Relaxed crystal structures

ZnMn3Se4 (Pmn21), relaxed in r2SCAN:
{"group": "Pmn2_1", "cell": {"a": 8.198, "b": 7.116, "c": 6.72}, "sites": [["Zn", "2a", 0, 0.1675, 0], ["Mn", "2a", 0, 0.8363, 0.499], ["Mn", "4b", 0.2507, 0.3329, 0.5001], ["Se", "2a", 0, 0.17, 0.3665], ["Se", "2a", 0, 0.8417, 0.8775], ["Se", "4b", 0.2448, 0.3307, 0.8769]]}

CoMnSe2 (Pna21), relaxed in r2SCAN:
{"group": "Pna2_1", "cell": {"a": 6.962, "b": 8.012, "c": 6.614}, "sites": [["Co", "4a", 0.0793, 0.1267, 0], ["Mn", "4a", 0.4125, 0.1234, 0.501], ["Se", "4a", 0.4077, 0.1313, 0.8823], ["Se", "4a", 0.0745, 0.1192, 0.3662]]}

NiMnSe2 (Pna21), relaxed in r2SCAN:
{"group": "Pna2_1", "cell": {"a": 6.748, "b": 7.863, "c": 6.716}, "sites": [["Ni", "4a", 0.0721, 0.1104, 0], ["Mn", "4a", 0.4219, 0.1183, 0.5068], ["Se", "4a", 0.4039, 0.1408, 0.8802], ["Se", "4a", 0.0848, 0.1285, 0.3517]]}

NiMn3Se4 (Pmn21), relaxed in r2SCAN:
{"group": "Pmn2_1", "cell": {"a": 8.095, "b": 6.864, "c": 6.842}, "sites": [["Ni", "2a", 0, 0.1592, 0], ["Mn", "2a", 0, 0.8404, 0.4827], ["Mn", "4b", 0.2551, 0.3381, 0.49], ["Se", "2a", 0, 0.1828, 0.3506], ["Se", "2a", 0, 0.8443, 0.8539], ["Se", "4b", 0.2361, 0.3207, 0.8581]]}

HgCoMn2Se4 (Pmn21), relaxed in r2SCAN:
{"group": "Pmn2_1", "cell": {"a": 8.305, "b": 7.105, "c": 6.791}, "sites": [["Co", "2a", 0, 0.1736, 0], ["Hg", "2a", 0, 0.8369, 0.5049], ["Mn", "4b", 0.2507, 0.3317, 0.5006], ["Se", "2a", 0, 0.1867, 0.3542], ["Se", "2a", 0, 0.8499, 0.8993], ["Se", "4b", 0.2318, 0.3349, 0.873]]}

HgNiMn2Se4 (Pmn21), relaxed in r2SCAN:
{"group": "Pmn2_1", "cell": {"a": 8.17, "b": 6.964, "c": 6.943}, "sites": [["Ni", "2a", 0, 0.1798, 0], ["Hg", "2a", 0, 0.8288, 0.4963], ["Mn", "4b", 0.2537, 0.3338, 0.4847], ["Se", "2a", 0, 0.1863, 0.3424], ["Se", "2a", 0, 0.8591, 0.8787], ["Se", "4b", 0.2275, 0.3324, 0.848]]}

NaMnSe2 (P3m1), relaxed in r2SCAN:
{"group": "P3m1", "cell": {"a": 3.981, "c": 7.281}, "sites": [["Mn", "1b", "1/3", "2/3", 0], ["Se", "1b", "1/3", "2/3", 0.3213], ["Na", "1a", 0, 0, 0.5676], ["Se", "1c", "2/3", "1/3", 0.8503]]}
